Relaxed surfaces of Ni2SbTe2 (P63/mmc)

Miller indices refer to the conventional cell with roughly a = 3.9 Å, c = 15.8 Å. A slab's termination, or an adsorbate's site, needn't be the most stable one. Unless it was free, the lattice is the bulk crystal's, which may come from another functional.

A (0001) slab (4 Ni, 2 Sb and 4 Te atoms), relaxed in r2SCAN:
10
Lattice="3.8933 0 0 -1.9466 3.3717 0 0 0 27.6354" pbc="T T F"
Te 1.947 1.124 7.105
Ni 0 0 8.345
Sb 0 2.248 9.645
Ni 0 0 10.973
Te 1.947 1.124 12.198
Te 0 2.248 15.437
Ni 0 0 16.662
Sb 1.947 1.124 17.991
Ni 0 0 19.29
Te 0 2.248 20.531
